Relaxed structures from a DFT study of AlMe2(OiPr) adsorbed on Ru(0001), with a full layer of H in fcc hollows

They can include metastable forms and reference structures, such as a clean host or a free molecule. Learned potentials proposed many of the starting structures, and made any amorphous part.

A slab (AlC5H29ORu64), relaxed in r2SCAN+rVV10 with the first 32 atoms held:
100
Lattice="10.788 0 0 -5.394 9.3427 0 0 0 31" pbc="T T F"
Ru 0 1.557 5
Ru 2.697 1.557 5
Ru 5.394 1.557 5
Ru 8.091 1.557 5
Ru -1.349 3.893 5
Ru 1.349 3.893 5
Ru 4.045 3.893 5
Ru 6.743 3.893 5
Ru -2.697 6.229 5
Ru 0 6.229 5
Ru 2.697 6.229 5
Ru 5.394 6.229 5
Ru -4.045 8.564 5
Ru -1.349 8.564 5
Ru 1.349 8.564 5
Ru 4.045 8.564 5
Ru 1.349 0.779 7.126
Ru 4.045 0.779 7.126
Ru 6.743 0.779 7.126
Ru 9.44 0.779 7.126
Ru 0 3.114 7.126
Ru 2.697 3.114 7.126
Ru 5.394 3.114 7.126
Ru 8.091 3.114 7.126
Ru -1.349 5.45 7.126
Ru 1.349 5.45 7.126
Ru 4.045 5.45 7.126
Ru 6.743 5.45 7.126
Ru -2.697 7.786 7.126
Ru 0 7.786 7.126
Ru 2.697 7.786 7.126
Ru 5.394 7.786 7.126
Ru 0.007 1.553 9.228
Ru 2.702 1.554 9.237
Ru 5.399 1.553 9.229
Ru 8.097 1.554 9.235
Ru -1.343 3.89 9.232
Ru 1.355 3.89 9.228
Ru 4.05 3.89 9.228
Ru 6.747 3.889 9.229
Ru -2.691 6.226 9.232
Ru 0.005 6.226 9.233
Ru 2.701 6.226 9.238
Ru 5.399 6.228 9.238
Ru -4.041 8.563 9.228
Ru -1.343 8.562 9.229
Ru 1.354 8.562 9.236
Ru 4.05 8.561 9.236
Ru 1.354 0.774 11.339
Ru 4.058 0.773 11.337
Ru 6.746 0.775 11.339
Ru 9.45 0.774 11.344
Ru 0.01 3.114 11.332
Ru 2.704 3.113 11.337
Ru 5.401 3.11 11.335
Ru 8.096 3.115 11.335
Ru -1.343 5.445 11.338
Ru 1.354 5.442 11.339
Ru 4.053 5.441 11.337
Ru 6.753 5.445 11.338
Ru -2.69 7.78 11.334
Ru 0.005 7.782 11.339
Ru 2.704 7.78 11.344
Ru 5.403 7.777 11.337
H -1.344 2.333 12.346
H -0.003 0.011 12.39
H 8.108 0.054 12.362
H 1.367 2.33 12.371
H 4.052 2.329 12.372
H 6.75 2.33 12.374
H -2.685 4.665 12.378
H 0.01 4.665 12.374
H 2.702 4.673 12.377
H 5.407 4.665 12.372
H -4.029 6.996 12.372
H -1.34 7.005 12.374
H 1.309 6.973 12.362
H 4.096 6.968 12.351
H -2.681 9.338 12.356
H 0.016 9.332 12.384
H 2.782 7.781 13.736
H 2.411 0.868 14.716
H 8.87 2.241 14.688
H -0.289 2.914 14.737
H -3.259 8.462 14.728
H 3.711 5.747 14.777
C 3.052 7.796 14.82
Al -0.116 0.359 14.88
O 4.362 8.261 14.92
C 1.793 0.072 15.138
H 7.47 0.369 15.078
C -0.929 2.119 15.133
H 1.984 5.943 15.144
C 2.98 6.361 15.308
H 1.03 8.317 15.376
C 2.043 8.706 15.502
H 1.996 0.05 16.216
H -1.036 2.305 16.208
H 3.207 6.317 16.376
H 2.259 8.773 16.572

A slab (AlC5H29ORu64), relaxed in r2SCAN+rVV10 with the first 32 atoms held:
100
Lattice="10.788 0 0 -5.394 9.3427 0 0 0 31" pbc="T T F"
Ru 0 1.557 5
Ru 2.697 1.557 5
Ru 5.394 1.557 5
Ru 8.091 1.557 5
Ru -1.349 3.893 5
Ru 1.349 3.893 5
Ru 4.045 3.893 5
Ru 6.743 3.893 5
Ru -2.697 6.229 5
Ru 0 6.229 5
Ru 2.697 6.229 5
Ru 5.394 6.229 5
Ru -4.045 8.564 5
Ru -1.349 8.564 5
Ru 1.349 8.564 5
Ru 4.045 8.564 5
Ru 1.349 0.779 7.126
Ru 4.045 0.779 7.126
Ru 6.743 0.779 7.126
Ru 9.44 0.779 7.126
Ru 0 3.114 7.126
Ru 2.697 3.114 7.126
Ru 5.394 3.114 7.126
Ru 8.091 3.114 7.126
Ru -1.349 5.45 7.126
Ru 1.349 5.45 7.126
Ru 4.045 5.45 7.126
Ru 6.743 5.45 7.126
Ru -2.697 7.786 7.126
Ru 0 7.786 7.126
Ru 2.697 7.786 7.126
Ru 5.394 7.786 7.126
Ru 0.006 1.555 9.233
Ru 2.702 1.554 9.237
Ru 5.4 1.555 9.233
Ru 8.096 1.555 9.232
Ru -1.344 3.891 9.23
Ru 1.355 3.889 9.234
Ru 4.049 3.89 9.238
Ru 6.747 3.891 9.228
Ru -2.691 6.226 9.236
Ru 0.004 6.225 9.229
Ru 2.704 6.226 9.233
Ru 5.399 6.224 9.229
Ru -4.041 8.562 9.232
Ru -1.344 8.563 9.225
Ru 1.354 8.561 9.234
Ru 4.051 8.561 9.23
Ru 1.355 0.774 11.341
Ru 4.054 0.77 11.337
Ru 6.75 0.776 11.338
Ru 9.445 0.773 11.337
Ru 0.007 3.11 11.338
Ru 2.702 3.11 11.344
Ru 5.408 3.11 11.337
Ru 8.096 3.113 11.335
Ru -1.34 5.446 11.338
Ru 1.349 5.446 11.334
Ru 6.749 5.441 11.335
Ru -2.686 7.783 11.335
Ru 0.003 7.784 11.334
Ru 2.706 7.785 11.333
Ru 5.402 7.785 11.332
Ru 4.056 5.451 11.352
H 2.704 0.005 12.379
H 8.1 0.002 12.371
H -1.341 2.332 12.37
H 1.315 2.303 12.367
H 4.098 2.306 12.351
H 6.756 2.33 12.378
H -2.686 4.669 12.375
H 0.017 4.663 12.379
H 2.706 4.722 12.35
H 5.393 4.659 12.377
H -4.021 7.003 12.351
H -1.34 6.999 12.377
H 1.344 7.003 12.352
H 4.059 6.982 12.388
H -5.383 9.341 12.374
H 0.013 9.334 12.376
H 2.787 3.207 13.746
H 6.524 6.219 14.726
H 1.462 6.997 14.722
H 5.931 7.884 14.658
C 2.97 3.46 14.819
H 2.551 8.383 14.811
O 3.863 4.529 14.852
H 1.156 4.636 14.887
Al 3.956 6.234 14.86
H 4.572 2.03 14.969
C 5.767 6.904 15.114
C 2.39 7.361 15.167
H 2.97 1.36 15.333
C 3.612 2.236 15.446
H 0.941 2.944 15.357
C 1.617 3.801 15.419
H 5.957 7.02 16.188
H 2.218 7.43 16.249
H 3.787 2.407 16.511
H 1.728 4.08 16.47

A slab (AlC5H29ORu64), relaxed in r2SCAN+rVV10 with the first 32 atoms held:
100
Lattice="10.788 0 0 -5.394 9.3427 0 0 0 31" pbc="T T F"
Ru 0 1.557 5
Ru 2.697 1.557 5
Ru 5.394 1.557 5
Ru 8.091 1.557 5
Ru -1.349 3.893 5
Ru 1.349 3.893 5
Ru 4.045 3.893 5
Ru 6.743 3.893 5
Ru -2.697 6.229 5
Ru 0 6.229 5
Ru 2.697 6.229 5
Ru 5.394 6.229 5
Ru -4.045 8.564 5
Ru -1.349 8.564 5
Ru 1.349 8.564 5
Ru 4.045 8.564 5
Ru 1.349 0.779 7.126
Ru 4.045 0.779 7.126
Ru 6.743 0.779 7.126
Ru 9.44 0.779 7.126
Ru 0 3.114 7.126
Ru 2.697 3.114 7.126
Ru 5.394 3.114 7.126
Ru 8.091 3.114 7.126
Ru -1.349 5.45 7.126
Ru 1.349 5.45 7.126
Ru 4.045 5.45 7.126
Ru 6.743 5.45 7.126
Ru -2.697 7.786 7.126
Ru 0 7.786 7.126
Ru 2.697 7.786 7.126
Ru 5.394 7.786 7.126
Ru 0.006 1.554 9.236
Ru 2.701 1.553 9.232
Ru 5.399 1.556 9.237
Ru 8.096 1.554 9.231
Ru -1.345 3.89 9.226
Ru 1.354 3.891 9.23
Ru 4.051 3.889 9.236
Ru 6.747 3.891 9.235
Ru -2.693 6.226 9.233
Ru 0.005 6.226 9.236
Ru 2.702 6.226 9.231
Ru 5.399 6.225 9.232
Ru -4.04 8.562 9.23
Ru -1.343 8.562 9.227
Ru 1.352 8.562 9.229
Ru 4.05 8.561 9.232
Ru 1.355 0.774 11.335
Ru 4.048 0.769 11.346
Ru 6.754 0.772 11.338
Ru 9.445 0.773 11.337
Ru 0.006 3.113 11.336
Ru 2.699 3.116 11.335
Ru 5.401 3.112 11.344
Ru 8.101 3.111 11.337
Ru -1.34 5.444 11.337
Ru 1.357 5.444 11.339
Ru 4.052 5.446 11.339
Ru 6.75 5.447 11.34
Ru -2.691 7.778 11.334
Ru 0.01 7.781 11.333
Ru 2.702 7.782 11.337
Ru 5.401 7.783 11.336
H 4.018 2.298 12.337
H 5.402 0.022 12.369
H -1.336 2.33 12.374
H 1.345 2.339 12.363
H 6.792 2.309 12.359
H 0.01 4.667 12.377
H 2.716 4.665 12.38
H 5.404 4.71 12.365
H 8.092 4.661 12.378
H -4.033 7.003 12.376
H -1.34 6.991 12.361
H 1.359 6.999 12.374
H 4.053 7.004 12.373
H -2.668 9.34 12.39
H 2.705 9.335 12.378
H 5.393 9.335 12.362
H 5.265 3.013 13.78
H -0.279 8.288 14.591
H 0.655 1.406 14.658
C 4.991 2.827 14.845
H -4.697 8.982 14.761
Al 3.098 0.574 14.859
H 6.27 1.084 14.918
O 3.777 2.14 14.856
H -1.778 7.409 14.893
H 3.993 4.728 15
C 1.167 0.559 15.12
C -1.217 8.313 15.149
H 7.064 2.586 15.409
H 5.722 4.786 15.399
C 6.128 2.025 15.454
C 4.81 4.191 15.487
H 0.968 0.617 16.197
H -0.958 8.236 16.212
H 5.911 1.796 16.502
H 4.564 4.08 16.546

A slab (AlC5H29ORu64), relaxed in r2SCAN+rVV10 with the first 32 atoms held:
100
Lattice="10.788 0 0 -5.394 9.3427 0 0 0 31" pbc="T T F"
Ru 0 1.557 5
Ru 2.697 1.557 5
Ru 5.394 1.557 5
Ru 8.091 1.557 5
Ru -1.349 3.893 5
Ru 1.349 3.893 5
Ru 4.045 3.893 5
Ru 6.743 3.893 5
Ru -2.697 6.229 5
Ru 0 6.229 5
Ru 2.697 6.229 5
Ru 5.394 6.229 5
Ru -4.045 8.564 5
Ru -1.349 8.564 5
Ru 1.349 8.564 5
Ru 4.045 8.564 5
Ru 1.349 0.779 7.126
Ru 4.045 0.779 7.126
Ru 6.743 0.779 7.126
Ru 9.44 0.779 7.126
Ru 0 3.114 7.126
Ru 2.697 3.114 7.126
Ru 5.394 3.114 7.126
Ru 8.091 3.114 7.126
Ru -1.349 5.45 7.126
Ru 1.349 5.45 7.126
Ru 4.045 5.45 7.126
Ru 6.743 5.45 7.126
Ru -2.697 7.786 7.126
Ru 0 7.786 7.126
Ru 2.697 7.786 7.126
Ru 5.394 7.786 7.126
Ru 0.005 1.555 9.227
Ru 2.703 1.555 9.235
Ru 5.398 1.553 9.237
Ru 8.096 1.556 9.229
Ru -1.343 3.89 9.237
Ru 1.353 3.888 9.229
Ru 4.05 3.89 9.235
Ru 6.748 3.889 9.228
Ru -2.692 6.226 9.228
Ru 0.004 6.226 9.23
Ru 2.701 6.225 9.233
Ru 5.4 6.226 9.229
Ru -4.04 8.562 9.236
Ru -1.344 8.561 9.235
Ru 1.354 8.562 9.234
Ru 4.05 8.561 9.231
Ru 1.354 0.77 11.335
Ru 4.054 0.776 11.344
Ru 6.752 0.774 11.338
Ru 9.445 0.775 11.332
Ru 0.01 3.111 11.34
Ru 2.701 3.11 11.346
Ru 5.407 3.113 11.337
Ru 8.095 3.108 11.337
Ru -1.343 5.448 11.337
Ru 1.355 5.449 11.331
Ru 4.055 5.448 11.336
Ru 6.749 5.446 11.335
Ru -2.689 7.777 11.338
Ru 0.008 7.778 11.339
Ru 2.706 7.781 11.338
Ru 5.399 7.778 11.337
H 4.061 2.385 12.348
H -1.34 2.334 12.364
H 1.365 2.331 12.387
H 6.746 2.326 12.378
H -2.686 4.664 12.372
H -0.008 4.656 12.365
H 2.719 4.665 12.36
H 5.404 4.666 12.375
H -4.035 6.999 12.373
H -1.337 7.01 12.382
H 1.359 7.008 12.371
H 4.054 7.001 12.378
H -5.385 9.332 12.366
H -2.733 9.31 12.356
H 0.048 9.313 12.363
H 2.71 9.337 12.375
H 3.981 0.876 13.765
H -0.014 1.061 14.6
H 0.78 5.492 14.649
C 3.853 1.152 14.839
H 2.545 5.466 14.774
H 5.763 2.138 14.902
O 3.177 2.372 14.884
H -0.897 2.554 14.925
Al 1.618 3.064 14.897
H -3.289 9.228 15.004
C 1.627 4.997 15.134
C 0.008 1.991 15.172
H 5.833 0.407 15.289
C 5.248 1.322 15.411
H -1.767 8.424 15.412
C 3.074 0.021 15.489
H -0.065 1.717 16.231
H 1.549 5.223 16.204
H 2.905 0.238 16.547
H 5.192 1.563 16.476

A slab (AlC5H29ORu64), relaxed in r2SCAN+rVV10 with the first 32 atoms held:
100
Lattice="10.788 0 0 -5.394 9.3427 0 0 0 31" pbc="T T F"
Ru 0 1.557 5
Ru 2.697 1.557 5
Ru 5.394 1.557 5
Ru 8.091 1.557 5
Ru -1.349 3.893 5
Ru 1.349 3.893 5
Ru 4.045 3.893 5
Ru 6.743 3.893 5
Ru -2.697 6.229 5
Ru 0 6.229 5
Ru 2.697 6.229 5
Ru 5.394 6.229 5
Ru -4.045 8.564 5
Ru -1.349 8.564 5
Ru 1.349 8.564 5
Ru 4.045 8.564 5
Ru 1.349 0.779 7.126
Ru 4.045 0.779 7.126
Ru 6.743 0.779 7.126
Ru 9.44 0.779 7.126
Ru 0 3.114 7.126
Ru 2.697 3.114 7.126
Ru 5.394 3.114 7.126
Ru 8.091 3.114 7.126
Ru -1.349 5.45 7.126
Ru 1.349 5.45 7.126
Ru 4.045 5.45 7.126
Ru 6.743 5.45 7.126
Ru -2.697 7.786 7.126
Ru 0 7.786 7.126
Ru 2.697 7.786 7.126
Ru 5.394 7.786 7.126
Ru 0.002 1.547 9.237
Ru 2.699 1.554 9.237
Ru 5.401 1.554 9.23
Ru 8.097 1.556 9.226
Ru -1.341 3.893 9.231
Ru 1.351 3.892 9.24
Ru 4.049 3.892 9.243
Ru 6.748 3.896 9.237
Ru -2.694 6.229 9.223
Ru 0.003 6.223 9.228
Ru 2.709 6.233 9.242
Ru 5.399 6.226 9.231
Ru -4.04 8.556 9.226
Ru -1.347 8.559 9.24
Ru 1.354 8.557 9.229
Ru 4.053 8.561 9.227
Ru 1.373 0.799 11.32
Ru 4.056 0.784 11.335
Ru 6.762 0.768 11.303
Ru 9.415 0.786 11.302
Ru 0.01 3.106 11.34
Ru 2.702 3.11 11.342
Ru 5.398 3.099 11.335
Ru 8.102 3.091 11.335
Ru -1.339 5.447 11.339
Ru 1.356 5.446 11.338
Ru 4.043 5.429 11.334
Ru 6.76 5.429 11.334
Ru -2.67 7.779 11.335
Ru 0.028 7.789 11.336
Ru 2.683 7.8 11.307
Ru 5.387 7.794 11.462
H 5.467 4.629 12.349
H 1.355 2.331 12.382
H 4.06 2.338 12.389
H 6.771 2.315 12.367
H 9.426 2.325 12.378
H 2.656 4.641 12.363
H -2.687 4.662 12.371
H 0 4.67 12.375
H -1.336 7.007 12.373
H 1.364 7.027 12.384
H 6.717 7.007 12.421
H 4.07 7.09 12.395
H -2.657 9.328 12.359
H 0.028 9.331 12.366
H 5.347 9.308 12.382
H 4.052 5.352 13.735
Al 5.718 7.872 13.979
H 2.737 9.085 14.232
H 1.317 0.829 14.576
H 9.331 0.956 14.754
H 5.96 4.237 14.829
C 4.233 5.529 14.817
C 8.439 0.401 15.047
H 2.349 6.556 15.028
O 5 6.695 14.962
H -2.962 8.873 14.979
C -4.019 9.159 14.983
H 7.636 1.109 15.245
H 4.434 3.412 15.193
C 5.001 4.333 15.346
H 2.263 4.813 15.333
C 2.876 5.707 15.47
H 3.252 9.151 15.937
H -4.356 9.178 16.022
H 5.195 4.454 16.414
H 2.994 5.892 16.54

A slab (AlC5H29ORu64), relaxed in r2SCAN+rVV10 with the first 32 atoms held:
100
Lattice="10.788 0 0 -5.394 9.3427 0 0 0 31" pbc="T T F"
Ru 0 1.557 5
Ru 2.697 1.557 5
Ru 5.394 1.557 5
Ru 8.091 1.557 5
Ru -1.349 3.893 5
Ru 1.349 3.893 5
Ru 4.045 3.893 5
Ru 6.743 3.893 5
Ru -2.697 6.229 5
Ru 0 6.229 5
Ru 2.697 6.229 5
Ru 5.394 6.229 5
Ru -4.045 8.564 5
Ru -1.349 8.564 5
Ru 1.349 8.564 5
Ru 4.045 8.564 5
Ru 1.349 0.779 7.126
Ru 4.045 0.779 7.126
Ru 6.743 0.779 7.126
Ru 9.44 0.779 7.126
Ru 0 3.114 7.126
Ru 2.697 3.114 7.126
Ru 5.394 3.114 7.126
Ru 8.091 3.114 7.126
Ru -1.349 5.45 7.126
Ru 1.349 5.45 7.126
Ru 4.045 5.45 7.126
Ru 6.743 5.45 7.126
Ru -2.697 7.786 7.126
Ru 0 7.786 7.126
Ru 2.697 7.786 7.126
Ru 5.394 7.786 7.126
Ru 0.008 1.551 9.239
Ru 5.396 1.554 9.223
Ru 8.094 1.561 9.218
Ru -1.344 3.887 9.225
Ru 1.351 3.888 9.242
Ru 4.048 3.89 9.226
Ru 6.75 3.892 9.248
Ru -2.696 6.23 9.226
Ru 0.002 6.225 9.234
Ru 2.704 6.226 9.232
Ru 5.403 6.22 9.215
Ru -4.038 8.566 9.241
Ru -1.347 8.559 9.239
Ru 1.355 8.563 9.233
Ru 4.051 8.561 9.22
Ru 2.7 1.552 9.258
Ru 4.067 0.774 11.338
Ru 6.733 0.782 11.326
Ru 9.444 0.774 11.337
Ru 0.002 3.118 11.331
Ru 2.71 3.123 11.341
Ru 5.396 3.11 11.333
Ru 8.097 3.113 11.334
Ru -1.349 5.444 11.336
Ru 4.046 5.433 11.328
Ru 6.753 5.444 11.329
Ru 1.357 5.452 11.338
Ru -2.685 7.774 11.333
Ru 0.01 7.778 11.338
Ru 2.698 7.778 11.323
Ru 5.393 7.779 11.343
Ru 1.341 0.767 11.391
H 1.368 2.49 12.335
H -2.547 9.28 12.335
H 8.136 0.062 12.366
H 9.481 2.237 12.403
H 4.035 2.317 12.378
H 6.745 2.337 12.372
H -2.688 4.659 12.375
H -0.002 4.67 12.369
H 2.714 4.68 12.384
H 5.399 4.655 12.363
H -1.341 6.992 12.376
H 1.36 7.008 12.378
H 4.14 7.007 12.38
H 6.688 7.1 12.396
H 0.026 9.334 12.38
Al 4.97 9.074 13.508
O 1.082 0.595 13.683
H 2.67 1.766 14.17
C 1.895 1.193 14.695
H 5.457 5.863 14.84
H -3.618 6.336 14.82
H 0.587 2.896 14.887
H 3.231 7.84 14.919
H -2.253 8.784 14.865
H 6.723 4.626 14.978
C 3.977 8.613 15.121
C 6.444 5.644 15.245
C 2.56 0.102 15.513
H 8.837 0.148 15.499
C 1.057 2.146 15.526
H 4.63 8.252 15.919
H -3.586 8.846 16.035
H 0.275 1.602 16.062
H 3.232 0.537 16.255
H 1.68 2.661 16.261
H 6.428 5.75 16.329

A slab (AlC5H29ORu64), relaxed in r2SCAN+rVV10 with the first 32 atoms held:
100
Lattice="10.788 0 0 -5.394 9.3427 0 0 0 31" pbc="T T F"
Ru 0 1.557 5
Ru 2.697 1.557 5
Ru 5.394 1.557 5
Ru 8.091 1.557 5
Ru -1.349 3.893 5
Ru 1.349 3.893 5
Ru 4.045 3.893 5
Ru 6.743 3.893 5
Ru -2.697 6.229 5
Ru 0 6.229 5
Ru 2.697 6.229 5
Ru 5.394 6.229 5
Ru -4.045 8.564 5
Ru -1.349 8.564 5
Ru 1.349 8.564 5
Ru 4.045 8.564 5
Ru 1.349 0.779 7.126
Ru 4.045 0.779 7.126
Ru 6.743 0.779 7.126
Ru 9.44 0.779 7.126
Ru 0 3.114 7.126
Ru 2.697 3.114 7.126
Ru 5.394 3.114 7.126
Ru 8.091 3.114 7.126
Ru -1.349 5.45 7.126
Ru 1.349 5.45 7.126
Ru 4.045 5.45 7.126
Ru 6.743 5.45 7.126
Ru -2.697 7.786 7.126
Ru 0 7.786 7.126
Ru 2.697 7.786 7.126
Ru 5.394 7.786 7.126
Ru -0.001 1.553 9.219
Ru 2.703 1.553 9.221
Ru 5.406 1.553 9.216
Ru 8.097 1.551 9.246
Ru -1.344 3.893 9.223
Ru 1.353 3.888 9.234
Ru 4.051 3.889 9.232
Ru 6.746 3.893 9.227
Ru 0.005 6.23 9.238
Ru 2.701 6.229 9.234
Ru 5.399 6.229 9.239
Ru -4.034 8.56 9.24
Ru -1.348 8.557 9.241
Ru 1.349 8.563 9.225
Ru 4.053 8.564 9.225
Ru -2.691 6.23 9.259
Ru 1.356 0.772 11.339
Ru 4.048 0.781 11.343
Ru 6.754 0.773 11.331
Ru 9.443 0.775 11.335
Ru -0.007 3.121 11.326
Ru 2.704 3.116 11.322
Ru 5.409 3.122 11.328
Ru 8.096 3.114 11.335
Ru -1.334 5.435 11.335
Ru 1.359 5.446 11.339
Ru 4.049 5.442 11.338
Ru 6.742 5.435 11.337
Ru 0.012 7.781 11.333
Ru 2.704 7.787 11.336
Ru 5.397 7.783 11.331
Ru -2.688 7.795 11.395
H -1.236 6.931 12.336
H 6.66 6.938 12.33
H 0.101 0.015 12.401
H 5.301 0.004 12.386
H 4.095 2.25 12.382
H -1.347 2.334 12.372
H 1.314 2.266 12.362
H 6.759 2.337 12.367
H -2.697 4.683 12.371
H 0.026 4.653 12.38
H 2.703 4.664 12.376
H 5.391 4.654 12.382
H 1.363 7.007 12.375
H 4.048 7.006 12.37
H 2.712 9.34 12.374
Al 2.717 0.535 13.526
O -2.608 8.171 13.849
H -1.912 5.576 14.387
H 6.408 6.143 14.46
H 5.831 1.428 14.828
H 2.733 2.744 14.826
H 7.116 0.205 14.915
H -0.718 6.726 15.008
H 0.022 9.047 14.973
C 2.562 1.696 15.086
C -2.761 7.439 15.071
H 5.88 7.713 15.085
C -1.726 6.333 15.153
C 6.61 6.91 15.21
C 6.124 0.477 15.272
H 1.556 1.627 15.513
H 3.273 1.424 15.872
H -2.573 8.156 15.884
H -1.773 5.847 16.13
H 6.47 6.466 16.198
H 6.133 0.566 16.357

The free adsorbate (AlC5H13O), relaxed in r2SCAN+rVV10:
20
AlC5H13O
Al 1.181 0.786 -0.134
C 3.097 0.527 0.038
H 3.631 0.948 -0.82
H 3.369 -0.527 0.11
H 3.496 1.038 0.919
C 0.335 2.543 -0.161
H 1.059 3.35 -0.3
H -0.188 2.742 0.78
H -0.415 2.631 -0.952
C -2 -0.216 0.479
C -1.077 -1.047 -0.4
C -1.158 -2.524 -0.056
O 0.266 -0.631 -0.273
H -3.034 -0.552 0.386
H -1.96 0.839 0.205
H -1.701 -0.314 1.526
H -1.381 -0.915 -1.449
H -0.478 -3.097 -0.686
H -0.871 -2.678 0.986
H -2.172 -2.904 -0.198

A slab (AlC5H29ORu64), relaxed in rev-vdW-DF2 with the first 32 atoms held:
100
Lattice="10.8452 0 0 -5.4226 9.3922 0 0 0 31.1643" pbc="T T F"
Ru 0 1.565 5.027
Ru 2.711 1.565 5.027
Ru 5.423 1.565 5.027
Ru 8.134 1.565 5.027
Ru -1.356 3.914 5.027
Ru 1.356 3.914 5.027
Ru 4.066 3.914 5.027
Ru 6.779 3.914 5.027
Ru -2.711 6.262 5.027
Ru 0 6.262 5.027
Ru 2.711 6.262 5.027
Ru 5.423 6.262 5.027
Ru -4.066 8.609 5.027
Ru -1.356 8.609 5.027
Ru 1.356 8.609 5.027
Ru 4.066 8.609 5.027
Ru 1.356 0.783 7.164
Ru 4.066 0.783 7.164
Ru 6.779 0.783 7.164
Ru 9.49 0.783 7.164
Ru 0 3.131 7.164
Ru 2.711 3.131 7.164
Ru 5.423 3.131 7.164
Ru 8.134 3.131 7.164
Ru -1.356 5.479 7.164
Ru 1.356 5.479 7.164
Ru 4.066 5.479 7.164
Ru 6.779 5.479 7.164
Ru -2.711 7.827 7.164
Ru 0 7.827 7.164
Ru 2.711 7.827 7.164
Ru 5.423 7.827 7.164
Ru 0.006 1.561 9.277
Ru 2.716 1.563 9.284
Ru 5.428 1.562 9.278
Ru 8.14 1.563 9.282
Ru -1.35 3.911 9.28
Ru 1.361 3.911 9.277
Ru 4.071 3.911 9.277
Ru 6.782 3.911 9.279
Ru -2.706 6.259 9.28
Ru 0.005 6.259 9.281
Ru 2.716 6.259 9.285
Ru 5.428 6.261 9.285
Ru -4.062 8.608 9.278
Ru -1.351 8.607 9.278
Ru 1.361 8.607 9.283
Ru 4.071 8.606 9.285
Ru 1.361 0.78 11.397
Ru 4.077 0.778 11.395
Ru 6.781 0.781 11.396
Ru 9.5 0.78 11.402
Ru 0.009 3.13 11.39
Ru 2.718 3.13 11.396
Ru 5.428 3.128 11.394
Ru 8.138 3.131 11.393
Ru -1.351 5.474 11.397
Ru 1.361 5.472 11.397
Ru 4.074 5.472 11.396
Ru 6.787 5.475 11.397
Ru -2.705 7.823 11.392
Ru 0.004 7.824 11.397
Ru 2.718 7.822 11.403
Ru 5.431 7.82 11.396
H 8.149 0.05 12.427
H -1.351 2.343 12.422
H 1.372 2.344 12.438
H 4.073 2.342 12.441
H 6.786 2.344 12.441
H -2.701 4.69 12.445
H 0.009 4.689 12.442
H 2.719 4.7 12.446
H 5.432 4.69 12.442
H -4.053 7.037 12.442
H -1.348 7.042 12.442
H 1.32 7.013 12.43
H 4.112 7.011 12.425
H -2.698 9.388 12.428
H 0.016 9.383 12.449
H -0.004 0.006 12.457
H 2.767 7.851 13.833
H 2.363 0.937 14.832
H 8.88 2.361 14.808
H -3.36 8.569 14.829
H -0.315 3.023 14.874
C 2.997 7.934 14.932
Al -0.177 0.455 15.03
H 7.42 0.474 15.027
H 3.662 5.877 15.032
O 4.31 8.405 15.052
C 1.741 0.136 15.262
C -0.976 2.234 15.27
H 1.91 6.091 15.32
H 0.945 8.479 15.396
C 2.906 6.524 15.501
C 1.96 8.885 15.522
H 1.966 0.1 16.342
H -1.093 2.428 16.351
H 3.091 6.54 16.587
H 2.146 9.031 16.599

A slab (AlC5H29ORu64), relaxed in vdW-DF2 with the first 32 atoms held:
100
Lattice="11.1785 0 0 -5.5893 9.6809 0 0 0 32.1222" pbc="T T F"
Ru 0 1.613 5.181
Ru 2.795 1.613 5.181
Ru 5.589 1.613 5.181
Ru 8.384 1.613 5.181
Ru -1.398 4.034 5.181
Ru 1.398 4.034 5.181
Ru 4.191 4.034 5.181
Ru 6.987 4.034 5.181
Ru -2.795 6.455 5.181
Ru 0 6.455 5.181
Ru 2.795 6.455 5.181
Ru 5.589 6.455 5.181
Ru -4.191 8.874 5.181
Ru -1.398 8.874 5.181
Ru 1.398 8.874 5.181
Ru 4.191 8.874 5.181
Ru 1.398 0.807 7.384
Ru 4.191 0.807 7.384
Ru 6.987 0.807 7.384
Ru 9.782 0.807 7.384
Ru 0 3.227 7.384
Ru 2.795 3.227 7.384
Ru 5.589 3.227 7.384
Ru 8.384 3.227 7.384
Ru -1.398 5.647 7.384
Ru 1.398 5.647 7.384
Ru 4.191 5.647 7.384
Ru 6.987 5.647 7.384
Ru -2.795 8.068 7.384
Ru 0 8.068 7.384
Ru 2.795 8.068 7.384
Ru 5.589 8.068 7.384
Ru 0.006 1.611 9.563
Ru 2.8 1.611 9.568
Ru 5.595 1.611 9.565
Ru 8.389 1.611 9.568
Ru -1.392 4.031 9.566
Ru 1.403 4.031 9.565
Ru 4.197 4.031 9.565
Ru 6.992 4.031 9.565
Ru -2.789 6.451 9.567
Ru 0.005 6.451 9.567
Ru 2.8 6.451 9.567
Ru 5.595 6.451 9.568
Ru -4.187 8.872 9.564
Ru -1.392 8.872 9.565
Ru 1.402 8.872 9.566
Ru 4.198 8.871 9.566
Ru 1.402 0.803 11.747
Ru 4.201 0.803 11.747
Ru 6.99 0.804 11.748
Ru 9.789 0.804 11.745
Ru 0.007 3.226 11.743
Ru 2.801 3.226 11.748
Ru 5.595 3.224 11.747
Ru 8.389 3.226 11.747
Ru -1.392 5.644 11.749
Ru 1.403 5.642 11.748
Ru 4.198 5.642 11.746
Ru 6.994 5.643 11.748
Ru -2.788 8.062 11.743
Ru 0.005 8.065 11.749
Ru 2.8 8.064 11.743
Ru 5.596 8.065 11.748
H 0.009 0 12.783
H 2.8 0.004 12.759
H 8.392 0.018 12.761
H -1.396 2.418 12.759
H 1.407 2.413 12.768
H 4.196 2.417 12.77
H 6.992 2.416 12.77
H -2.788 4.837 12.773
H 0.007 4.837 12.772
H 2.799 4.839 12.772
H 5.596 4.838 12.771
H 1.39 7.249 12.763
H 4.208 7.248 12.753
H -4.187 7.253 12.767
H -1.39 7.258 12.771
H 0.008 9.675 12.776
H 2.903 8.19 14.627
H 9.828 1.92 15.295
H 3.591 5.875 15.262
H -3.349 8.025 15.341
H 2.745 0.043 15.386
H 0.342 2.423 15.398
C 3.24 7.981 15.654
O 4.655 8.236 15.712
Al -5.404 9.542 15.724
C -0.407 1.744 15.819
H 1.944 6.238 15.817
C -3.518 8.987 15.834
C 3.001 6.492 15.944
H 8.186 0.268 16.349
H 1.38 8.679 16.542
C 2.451 8.897 16.605
H -0.56 2.042 16.863
H -3.214 8.87 16.881
H 3.299 6.254 16.968
H 2.775 8.74 17.638
